Relaxed surfaces of NdCu3Fe4O12 (Im-3)

Miller indices refer to the conventional cell with roughly a = 7.3 Å. A slab's termination, or an adsorbate's site, needn't be the most stable one. Unless it was free, the lattice is the bulk crystal's, which may come from another functional.

A (110) slab (12 Cu, 16 Fe, 4 Nd and 48 O atoms, net moment 0.2 μB), relaxed in r2SCAN+U with the first 36 atoms held:
80
Lattice="7.4012 0 0 0 10.4669 0 0 0 25.2286" pbc="T T F"
O 3.701 0.758 11.13
O 0 5.992 11.13
Fe 1.85 0 11.247
Fe 5.551 0 11.247
Cu 0 2.617 11.247
Cu 3.701 2.617 11.247
Fe 1.85 5.233 11.247
Fe 5.551 5.233 11.247
Cu 0 7.85 11.247
Cu 3.701 7.85 11.247
O 3.701 4.475 11.365
O 0 9.709 11.365
O 1.231 1.629 12.235
O 6.17 1.629 12.235
O 2.469 6.862 12.235
O 4.932 6.862 12.235
O 1.397 4.363 12.993
O 6.004 4.363 12.993
O 2.304 9.596 12.993
O 5.098 9.596 12.993
O 3.701 2.734 13.106
O 0 7.967 13.106
Nd 0 0 13.864
Cu 3.701 0 13.864
Fe 1.85 2.617 13.864
Fe 5.551 2.617 13.864
Cu 0 5.233 13.864
Nd 3.701 5.233 13.864
Fe 1.85 7.85 13.864
Fe 5.551 7.85 13.864
O 0 2.5 14.622
O 3.701 7.733 14.622
O 2.304 0.871 14.735
O 5.098 0.871 14.735
O 1.397 6.104 14.735
O 6.004 6.104 14.735
O 2.288 4.195 7.786
O 5.114 4.196 7.785
O 1.413 9.428 7.786
O 5.988 9.429 7.785
O 0.001 2.82 7.999
O 3.7 8.054 7.999
Cu 3.701 5.111 8.553
Cu 0 10.344 8.553
Fe 1.774 2.644 8.724
Fe 5.628 2.644 8.724
Nd 0 5.085 8.688
Fe 1.927 7.877 8.724
Fe 5.474 7.877 8.724
Nd 3.701 10.319 8.688
O 3.7 2.407 9.324
O 0.001 7.641 9.324
O 1.441 0.819 9.382
O 5.96 0.819 9.383
O 2.26 6.053 9.382
O 5.142 6.052 9.383
O 1.236 3.615 10.314
O 6.165 3.615 10.314
O 2.464 8.849 10.314
O 4.937 8.848 10.314
O 2.449 3.722 15.438
O 1.252 8.956 15.438
O 4.959 3.659 15.537
O 6.143 8.893 15.537
Cu 3.613 2.707 16.427
Cu 0.087 7.941 16.427
Fe 1.973 0.101 16.484
Fe 5.342 0.078 16.486
O 7.395 0.628 16.497
Cu 0.247 2.475 16.53
Fe 1.728 5.334 16.484
Fe 5.759 5.312 16.486
O 3.706 5.862 16.497
Cu 3.453 7.708 16.53
O 0.096 4.329 16.792
O 3.604 9.563 16.792
O 2.147 1.886 17.239
O 1.554 7.119 17.239
O 4.796 1.635 17.297
O 6.305 6.869 17.297

A (100) slab (12 Cu, 16 Fe, 4 Nd and 48 O atoms), relaxed in r2SCAN+U:
80
Lattice="7.4012 0 0 0 7.4012 0 0 0 30.3224" pbc="T T F"
O 6.595 0.741 7.527
Fe 5.604 2.043 8.12
O 4.713 3.696 8.12
O 7.381 5.191 8.134
Fe 5.614 5.309 8.084
O 2.118 3.33 8.607
Cu 0.554 3.907 9.486
Nd 0.272 7.323 9.473
O 5.125 6.271 9.567
Cu 3.648 0.022 9.662
O 2.288 1.198 9.66
O 4.903 1.367 9.674
Cu 3.561 3.657 9.695
O 2.379 6.141 9.652
O 0.021 2.261 10.499
O 0.051 5.242 10.797
O 4.94 3.791 10.967
O 2.459 3.733 11.14
Fe 5.663 1.924 11.413
Fe 1.832 1.855 11.469
Fe 1.888 5.647 11.52
Fe 5.629 5.628 11.453
O 6.223 0.081 11.894
O 1.283 0.057 11.984
O 3.742 1.473 12.086
O 3.764 6.086 12.081
Cu 0.023 0.063 13.328
Cu 3.75 0.082 13.313
O 1.387 2.516 13.298
O 6.053 2.536 13.265
Nd 3.749 3.743 13.295
Cu 0.03 3.771 13.32
O 1.43 4.99 13.338
O 6.04 5.003 13.302
O 3.728 1.478 14.541
O 3.729 6.081 14.548
O 1.254 0.062 14.732
O 6.184 0.066 14.708
Fe 1.87 1.916 15.159
Fe 5.593 1.917 15.152
Fe 1.892 5.618 15.17
Fe 5.57 5.617 15.163
O 2.484 3.767 15.615
O 4.954 3.763 15.59
O 0.028 2.38 15.774
O 0.027 5.179 15.782
Nd 0.048 0.042 17.028
Cu 3.73 0.071 17.003
O 2.34 1.302 17.02
O 5.131 1.289 16.984
Cu 0.05 3.782 17.009
Cu 3.723 3.764 16.994
O 5.088 6.216 17.024
O 2.353 6.236 17.057
O 0.064 2.385 18.242
O 0.042 5.174 18.236
O 4.984 3.758 18.339
O 2.522 3.782 18.429
Fe 5.589 1.946 18.803
Fe 1.928 1.928 18.869
Fe 1.962 5.625 18.909
Fe 5.532 5.555 18.853
O 6.159 0.033 19.183
O 1.239 0.09 19.356
O 3.752 1.541 19.525
O 3.721 5.962 19.823
O 1.202 5.067 20.648
Cu 7.261 7.357 20.628
O 6.08 2.441 20.67
Cu 7.349 3.723 20.661
O 5.988 4.899 20.662
Cu 4.254 0.207 20.836
O 1.425 2.571 20.755
Nd 3.972 3.622 20.849
O 5.819 7.031 21.715
O 3.68 1.491 22.188
Fe 1.914 1.608 22.238
Fe 1.904 5.743 22.202
O 1.013 7.396 22.202
O 2.895 4.442 22.795

A (211) slab (24 Cu, 32 Fe, 8 Nd and 96 O atoms), relaxed in r2SCAN+U with the first 64 atoms held:
160
Lattice="10.4669 0 0 0 12.8193 0 0 0 29.1141" pbc="T T F"
O 4.363 0.619 12.089
O 4.363 7.029 12.089
O 2.5 2.756 12.289
O 2.5 9.165 12.289
O 1.629 0.096 12.662
Nd 0 2.137 12.727
Cu 5.233 2.137 12.727
Fe 0 5.341 12.727
Fe 5.233 5.341 12.727
O 1.629 6.505 12.662
Nd 0 8.546 12.727
Cu 5.233 8.546 12.727
Fe 0 11.751 12.727
Fe 5.233 11.751 12.727
O 8.838 4.177 12.792
O 8.838 10.587 12.792
O 7.967 1.517 13.165
O 7.967 7.927 13.165
O 6.104 3.654 13.365
O 6.104 10.064 13.365
O 3.605 4.892 13.803
O 3.605 11.302 13.803
O 0.871 4.177 14.106
O 0.871 10.587 14.106
Cu 2.617 0 14.238
Cu 7.85 0 14.238
O 9.709 0.096 14.17
Fe 2.617 3.205 14.238
Fe 7.85 3.205 14.238
Cu 2.617 6.41 14.238
Cu 7.85 6.41 14.238
O 9.709 6.505 14.17
Fe 2.617 9.614 14.238
Fe 7.85 9.614 14.238
O 5.992 6.314 14.306
O 5.992 12.724 14.306
O 4.363 2.232 14.371
O 4.363 8.642 14.371
O 1.629 1.517 14.673
O 1.629 7.927 14.673
O 9.596 2.756 15.111
O 9.596 9.165 15.111
O 7.733 4.892 15.311
O 7.733 11.302 15.311
Fe 0 1.068 15.749
Fe 5.233 1.068 15.749
O 6.862 2.232 15.684
Cu 0 4.273 15.749
Nd 5.233 4.273 15.749
Fe 0 7.478 15.749
Fe 5.233 7.478 15.749
O 6.862 8.642 15.684
Cu 0 10.683 15.749
Nd 5.233 10.683 15.749
O 3.605 6.314 15.814
O 3.605 12.724 15.814
O 2.734 3.654 16.187
O 2.734 10.064 16.187
O 0.871 5.791 16.387
O 0.871 12.2 16.387
O 8.838 0.619 16.825
O 8.838 7.029 16.825
O 6.104 6.314 17.127
O 6.104 12.724 17.127
O 3.445 0.234 7.826
O 3.445 6.644 7.826
O 1.043 0.182 8.214
O 1.043 6.592 8.214
Cu 2.394 1.61 8.347
Cu 2.394 8.02 8.347
Fe 2.461 5.057 8.353
Fe 2.461 11.466 8.353
O 1.53 3.352 8.456
O 4.274 4.31 8.509
O 1.53 9.761 8.456
O 4.274 10.72 8.509
O 9.707 5.048 9.201
O 9.707 11.458 9.201
O 6.69 4.241 9.62
O 6.69 10.651 9.62
O 3.745 1.884 9.698
Fe 0.012 3.441 9.675
Nd 5.052 6.201 9.668
O 3.745 8.293 9.698
Fe 0.012 9.851 9.675
Nd 5.052 12.611 9.668
Cu 0.05 0.143 9.76
Fe 5.117 3.221 9.788
Cu 0.05 6.552 9.76
Fe 5.117 9.63 9.788
O 2.663 5.746 10.228
O 2.663 12.155 10.228
O 0.883 1.643 10.414
O 0.883 8.053 10.414
O 8.811 2.702 10.622
O 8.811 9.111 10.622
O 6.108 1.993 11.014
O 6.108 8.403 11.014
Cu 7.828 4.253 11.087
Cu 7.828 10.662 11.087
Fe 2.619 1.089 11.241
O 4.433 4.342 11.234
Fe 2.619 7.499 11.241
O 4.433 10.752 11.234
Fe 7.83 1.11 11.323
O 0.752 4.193 11.328
Cu 2.587 4.279 11.306
Fe 7.83 7.52 11.323
O 0.752 10.603 11.328
Cu 2.587 10.688 11.306
O 9.566 0.159 11.364
O 9.566 6.569 11.364
O 6.856 5.806 11.506
O 6.856 12.216 11.506
Cu 7.902 2.17 17.206
O 4.548 2.306 17.199
Cu 7.902 8.579 17.206
O 4.548 8.715 17.199
Cu 2.73 2.117 17.316
O 9.531 4.416 17.343
Fe 2.574 5.274 17.325
Fe 7.781 5.415 17.263
Cu 2.73 8.526 17.316
O 9.531 10.825 17.343
Fe 2.574 11.684 17.325
Fe 7.781 11.825 17.263
O 0.853 1.942 17.514
O 0.853 8.352 17.514
O 6.929 3.678 17.69
O 6.929 10.088 17.69
O 4.304 4.794 18.129
O 4.304 11.204 18.129
O 2.88 0.606 18.386
O 2.88 7.015 18.386
Cu 4.885 0.061 18.645
Cu 4.885 6.471 18.645
Fe 10.454 3.33 18.668
O 1.467 4.511 18.688
Nd 10.421 6.31 18.715
Fe 10.454 9.74 18.668
O 1.467 10.921 18.688
Nd 10.421 12.719 18.715
O 8.889 2.075 18.781
O 8.889 8.485 18.781
Fe 5.39 3.339 18.859
Fe 5.39 9.748 18.859
O 8.067 6.02 19.365
O 8.067 12.43 19.365
O 5.708 1.522 19.461
O 5.708 7.931 19.461
Fe 7.519 1.383 19.98
Fe 7.519 7.793 19.98
O 9.748 4.353 20.1
O 6.086 4.479 20.13
O 9.748 10.762 20.1
O 6.086 10.888 20.13
Cu 7.911 4.369 20.244
Cu 7.911 10.779 20.244
O 7.791 2.753 21.096
O 7.791 9.163 21.096

A (211) slab (24 Cu, 32 Fe, 8 Nd and 96 O atoms), relaxed in r2SCAN+U with the first 64 atoms held:
160
Lattice="10.4669 0 0 0 12.8193 0 0 0 29.1141" pbc="T T F"
O 4.363 0.619 12.089
O 4.363 7.029 12.089
O 2.5 2.756 12.289
O 2.5 9.165 12.289
O 1.629 0.096 12.662
Nd 0 2.137 12.727
Cu 5.233 2.137 12.727
Fe 0 5.341 12.727
Fe 5.233 5.341 12.727
O 1.629 6.505 12.662
Nd 0 8.546 12.727
Cu 5.233 8.546 12.727
Fe 0 11.751 12.727
Fe 5.233 11.751 12.727
O 8.838 4.177 12.792
O 8.838 10.587 12.792
O 7.967 1.517 13.165
O 7.967 7.927 13.165
O 6.104 3.654 13.365
O 6.104 10.064 13.365
O 3.605 4.892 13.803
O 3.605 11.302 13.803
O 0.871 4.177 14.106
O 0.871 10.587 14.106
Cu 2.617 0 14.238
Cu 7.85 0 14.238
O 9.709 0.096 14.17
Fe 2.617 3.205 14.238
Fe 7.85 3.205 14.238
Cu 2.617 6.41 14.238
Cu 7.85 6.41 14.238
O 9.709 6.505 14.17
Fe 2.617 9.614 14.238
Fe 7.85 9.614 14.238
O 5.992 6.314 14.306
O 5.992 12.724 14.306
O 4.363 2.232 14.371
O 4.363 8.642 14.371
O 1.629 1.517 14.673
O 1.629 7.927 14.673
O 9.596 2.756 15.111
O 9.596 9.165 15.111
O 7.733 4.892 15.311
O 7.733 11.302 15.311
Fe 0 1.068 15.749
Fe 5.233 1.068 15.749
O 6.862 2.232 15.684
Cu 0 4.273 15.749
Nd 5.233 4.273 15.749
Fe 0 7.478 15.749
Fe 5.233 7.478 15.749
O 6.862 8.642 15.684
Cu 0 10.683 15.749
Nd 5.233 10.683 15.749
O 3.605 6.314 15.814
O 3.605 12.724 15.814
O 2.734 3.654 16.187
O 2.734 10.064 16.187
O 0.871 5.791 16.387
O 0.871 12.2 16.387
O 8.838 0.619 16.825
O 8.838 7.029 16.825
O 6.104 6.314 17.127
O 6.104 12.724 17.127
O 3.449 0.232 7.827
O 3.449 6.641 7.827
O 1.045 0.18 8.214
O 1.045 6.59 8.214
Cu 2.397 1.607 8.348
Cu 2.397 8.017 8.348
Fe 2.463 5.056 8.354
Fe 2.463 11.466 8.354
O 1.533 3.351 8.458
O 4.28 4.307 8.512
O 1.533 9.76 8.458
O 4.28 10.717 8.512
O 9.709 5.046 9.2
O 9.709 11.455 9.2
O 6.689 4.239 9.622
O 6.689 10.649 9.622
O 3.748 1.887 9.696
Fe 0.014 3.439 9.676
Nd 5.054 6.203 9.673
O 3.748 8.296 9.696
Fe 0.014 9.849 9.676
Nd 5.054 12.612 9.673
Cu 0.051 0.141 9.76
Fe 5.121 3.219 9.788
Cu 0.051 6.551 9.76
Fe 5.121 9.629 9.788
O 2.665 5.745 10.228
O 2.665 12.155 10.228
O 0.884 1.642 10.413
O 0.884 8.051 10.413
O 8.814 2.703 10.624
O 8.814 9.112 10.624
O 6.107 1.989 11.003
O 6.107 8.398 11.003
Cu 7.829 4.252 11.089
Cu 7.829 10.662 11.089
Fe 2.621 1.089 11.243
O 4.435 4.34 11.234
Fe 2.621 7.498 11.243
O 4.435 10.75 11.234
Fe 7.83 1.11 11.323
O 0.754 4.193 11.327
Cu 2.588 4.278 11.306
Fe 7.83 7.52 11.323
O 0.754 10.603 11.327
Cu 2.588 10.688 11.306
O 9.566 0.159 11.362
O 9.566 6.568 11.362
O 6.856 5.806 11.507
O 6.856 12.215 11.507
Cu 7.899 2.167 17.205
Cu 7.899 8.577 17.205
Cu 2.692 2.119 17.323
O 4.533 2.309 17.263
O 9.525 4.421 17.342
Fe 2.579 5.269 17.338
Fe 7.767 5.423 17.275
Cu 2.692 8.529 17.323
O 4.533 8.719 17.263
O 9.525 10.831 17.342
Fe 2.579 11.679 17.338
Fe 7.767 11.832 17.275
O 0.822 1.959 17.48
O 0.822 8.369 17.48
O 6.915 3.677 17.672
O 6.915 10.087 17.672
O 4.327 4.755 18.178
O 4.327 11.165 18.178
O 2.783 0.593 18.371
O 2.783 7.003 18.371
Cu 4.858 0.104 18.625
Cu 4.858 6.513 18.625
Fe 10.443 3.328 18.655
O 1.463 4.49 18.687
Nd 10.432 6.31 18.704
Fe 10.443 9.738 18.655
O 1.463 10.9 18.687
Nd 10.432 12.72 18.704
O 8.88 2.07 18.78
Fe 5.357 3.295 18.813
O 8.88 8.48 18.78
Fe 5.357 9.704 18.813
O 8.023 5.977 19.371
O 8.023 12.386 19.371
O 5.73 1.585 19.463
O 5.73 7.994 19.463
Fe 7.544 1.365 20.005
Fe 7.544 7.774 20.005
O 6.075 4.252 20.116
O 9.755 4.355 20.098
O 6.075 10.662 20.116
O 9.755 10.765 20.098
Cu 7.931 4.29 20.238
Cu 7.931 10.7 20.238
O 7.914 2.704 21.152
O 7.914 9.114 21.152

A (111) slab (18 Cu, 24 Fe, 6 Nd and 72 O atoms), relaxed in r2SCAN+U with the first 46 atoms held:
120
Lattice="10.4669 0 0 5.2334 9.0646 0 0 0 27.8158" pbc="T T F"
O 11.338 4.665 11.51
O 8.838 5.978 11.51
O 11.225 7.486 11.51
O 6.862 1.076 12.033
O 2.734 2.584 12.033
O 6.104 5.405 12.033
Fe 0 0 12.482
Fe 5.233 0 12.482
Fe 2.617 4.532 12.482
Fe 7.85 4.532 12.482
O 9.596 3.66 12.931
O 12.966 6.481 12.931
O 8.838 7.989 12.931
O 4.475 1.578 13.455
O 6.862 3.086 13.455
O 4.363 4.4 13.455
O 11.225 1.443 13.646
Cu 2.617 1.511 13.551
Cu 7.85 1.511 13.551
Cu 5.233 6.043 13.551
Nd 10.467 6.043 13.551
O 6.104 7.686 13.646
O 14.071 9 13.646
O 12.096 4.097 14.17
O 7.967 5.605 14.17
O 11.338 8.427 14.17
Fe 5.233 3.022 14.619
Fe 10.467 3.022 14.619
Fe 7.85 7.554 14.619
Fe 13.084 7.554 14.619
O 2.5 0.438 15.068
O 8.838 1.946 15.068
O 4.363 6.681 15.068
O 9.709 4.6 15.591
O 12.096 6.108 15.591
O 9.596 7.421 15.591
Nd 0 0 15.687
Cu 5.233 0 15.687
Cu 2.617 4.532 15.687
Cu 7.85 4.532 15.687
O 6.104 1.643 15.783
O 3.605 2.957 15.783
O 5.992 4.465 15.783
O 11.338 2.384 16.306
O 6.862 7.119 16.306
O 13.201 8.627 16.306
O 12.034 3.818 7.801
O 7.756 5.798 7.801
O 11.61 8.513 7.801
Fe 5.233 3.022 8.37
Fe 10.472 3.192 8.527
Fe 7.995 7.464 8.527
Fe 12.933 7.473 8.527
O 2.23 0.206 8.637
O 9.173 1.828 8.637
O 4.297 7.03 8.637
Cu 5.401 0.039 9.225
O 6.224 1.717 9.156
O 3.608 2.816 9.156
Cu 2.567 4.367 9.225
O 5.868 4.532 9.156
Cu 7.732 4.658 9.225
O 9.553 4.656 9.243
O 12.125 5.945 9.243
O 9.723 7.528 9.243
Nd 0 0 9.404
O 11.459 2.419 10.007
O 6.833 6.996 10.007
O 13.109 8.714 10.007
Fe 2.659 1.353 10.223
Fe 7.965 1.626 10.223
Fe 5.076 6.085 10.223
Fe 10.467 6.043 10.267
O 4.442 0.71 10.716
O 7.631 3.492 10.716
O 3.627 4.862 10.716
O 1.634 0.045 11.343
O 9.611 1.392 11.343
O 4.456 7.627 11.343
Nd 5.233 3.022 11.515
Cu 10.529 3.009 11.485
Cu 7.808 7.506 11.485
Cu 13.063 7.614 11.485
Fe 7.82 1.435 16.734
Fe 2.566 1.574 16.734
Fe 10.467 6.043 16.693
Fe 5.313 6.055 16.734
O 4.285 0.634 17.14
O 7.775 3.394 17.14
O 3.64 5.036 17.14
O 1.602 0.096 17.813
O 9.582 1.34 17.813
O 4.516 7.629 17.813
Cu 10.47 3.006 17.915
Cu 7.835 7.559 17.915
Cu 13.095 7.565 17.915
O 11.377 4.698 17.993
O 8.847 5.927 17.993
O 11.176 7.504 17.993
Nd 5.233 3.022 18.052
O 6.721 0.995 18.415
O 2.735 2.747 18.415
O 6.245 5.323 18.415
Fe 5.132 0.003 18.732
Fe 7.898 4.443 18.732
Fe 2.67 4.618 18.732
Fe 0 0 19.076
O 9.497 3.866 19.45
O 12.838 6.292 19.45
O 9.066 7.972 19.45
Cu 2.659 1.294 19.718
O 4.521 1.361 19.734
Cu 8.017 1.655 19.718
O 7.028 3.235 19.734
O 4.151 4.469 19.734
Nd 10.467 6.043 19.737
Cu 5.025 6.115 19.718
O 8.947 0.119 19.989
O 0.863 1.257 19.989
O 5.89 7.689 19.989

A (100) slab (24 Cu, 32 Fe, 8 Nd and 96 O atoms), relaxed in r2SCAN+U:
160
Lattice="7.4012 0 0 0 14.8024 0 0 0 30.3224" pbc="T T F"
O 1.239 2.175 7.736
O 6.193 2.151 7.741
Cu 0.005 3.565 7.734
O 1.44 4.708 7.747
Nd 3.712 3.881 7.793
O 5.976 4.717 7.758
Cu 0.035 0.826 8.17
Cu 3.504 14.762 8.582
O 3.67 1.748 8.798
O 3.713 5.834 8.822
O 3.682 12.986 8.812
O 3.874 9.029 8.949
O 1.474 14.658 8.965
O 6.037 14.717 9.074
O 1.371 7.515 9.301
O 6.055 7.587 9.314
Fe 1.853 5.713 9.406
Fe 5.541 5.708 9.423
Fe 5.472 1.958 9.67
Fe 1.902 2.061 9.705
Fe 2.158 9.135 9.676
Fe 5.43 9.214 9.705
Fe 1.939 12.748 9.711
Fe 5.427 12.81 9.683
O 7.373 12.471 9.998
O 2.46 3.803 10.11
O 4.951 3.752 10.089
O 7.282 9.701 10.079
O 7.396 2.294 10.194
O 7.398 5.184 10.171
O 2.337 10.997 10.285
O 5.033 11.007 10.283
Nd 0.024 7.423 11.334
Cu 7.359 11.073 11.318
O 2.295 1.215 11.417
O 5.076 1.21 11.43
Cu 7.388 3.768 11.406
O 2.297 13.543 11.438
O 5.063 13.535 11.435
Nd 7.388 14.776 11.435
Cu 3.711 3.802 11.475
O 2.334 6.147 11.47
O 5.086 6.142 11.453
Cu 3.714 7.362 11.531
Cu 3.684 14.784 11.481
O 2.37 8.63 11.553
O 5.062 8.622 11.569
Cu 3.689 11.025 11.577
O 7.397 2.312 12.636
O 0.002 9.71 12.613
O 7.395 12.508 12.567
O 0.005 5.135 12.657
O 2.47 3.714 12.868
O 4.947 3.716 12.865
O 4.926 11.091 12.946
O 2.468 11.095 12.951
Fe 1.832 1.876 13.287
Fe 5.562 1.874 13.287
Fe 1.849 5.585 13.283
Fe 5.566 5.589 13.282
Fe 1.816 12.93 13.328
Fe 5.569 12.928 13.327
Fe 1.823 9.235 13.351
Fe 5.582 9.229 13.353
O 1.225 14.8 13.7
O 6.172 14.797 13.689
O 1.233 7.409 13.825
O 6.177 7.407 13.83
O 3.697 1.391 13.874
O 3.707 6.023 13.95
O 3.695 13.41 13.895
O 3.702 8.813 13.991
Cu 3.696 0.007 15.121
O 1.379 2.47 15.126
O 6.023 2.468 15.128
Cu 0.002 3.708 15.134
Nd 3.703 3.71 15.129
Cu 7.397 14.799 15.107
O 1.382 4.945 15.164
O 6.026 4.945 15.163
Cu 0.004 7.398 15.215
Cu 3.705 7.408 15.201
O 1.378 9.869 15.195
O 6.022 9.871 15.196
Nd 3.698 11.111 15.193
Cu 7.399 11.109 15.188
O 1.376 12.346 15.159
O 6.019 12.347 15.158
O 3.7 1.412 16.332
O 3.706 6.009 16.428
O 3.704 8.792 16.449
O 3.694 13.424 16.373
O 1.224 0.006 16.493
O 6.168 0.008 16.498
O 1.229 7.396 16.633
O 6.176 7.399 16.623
Fe 1.819 1.828 16.97
Fe 5.578 1.834 16.971
Fe 1.832 5.527 16.996
Fe 5.585 5.529 16.995
Fe 1.84 9.275 17.035
Fe 5.569 9.277 17.035
Fe 1.835 12.99 17.04
Fe 5.552 12.986 17.04
O 2.475 3.689 17.377
O 4.933 3.694 17.371
O 2.454 11.117 17.457
O 4.931 11.115 17.454
O 7.399 2.309 17.709
O 0.004 9.713 17.686
O 7.397 12.536 17.665
O 0.006 5.107 17.756
Cu 3.712 3.624 18.745
O 2.339 1.221 18.754
O 5.032 1.229 18.769
Cu 3.717 7.382 18.841
Cu 3.69 11.203 18.847
Cu 3.687 14.763 18.792
O 2.338 6.134 18.888
O 5.104 6.142 18.884
Nd 0.013 7.374 18.887
O 2.326 8.611 18.893
O 5.106 8.616 18.905
Cu 0.013 11.169 18.916
O 2.315 13.543 18.87
O 5.067 13.548 18.853
Nd 7.377 0.021 18.989
Cu 0.043 3.672 19.004
O 2.368 3.606 20.039
O 5.064 3.596 20.037
O 0.005 9.695 20.128
O 0.119 2.299 20.243
O 2.451 11.153 20.233
O 4.941 11.204 20.212
O 0.004 12.585 20.151
O 0.029 5.07 20.324
Fe 5.243 1.734 20.646
Fe 1.972 1.813 20.618
Fe 5.462 5.347 20.611
Fe 1.974 5.408 20.639
Fe 5.499 9.462 20.618
Fe 1.929 9.359 20.653
Fe 1.861 13.109 20.9
Fe 5.549 13.114 20.917
O 6.03 0.114 21.021
O 1.346 0.186 21.008
O 1.364 7.316 21.248
O 3.527 1.628 21.374
O 5.927 7.257 21.357
O 3.719 5.585 21.51
O 3.731 9.149 21.524
O 3.688 13.235 21.501
Cu 3.897 7.361 21.741
Cu 7.367 8.227 22.153
Nd 3.689 11.283 22.53
O 1.208 9.552 22.581
O 6.163 9.576 22.586
Cu 7.396 10.966 22.588
O 1.425 12.118 22.564
O 5.961 12.109 22.576
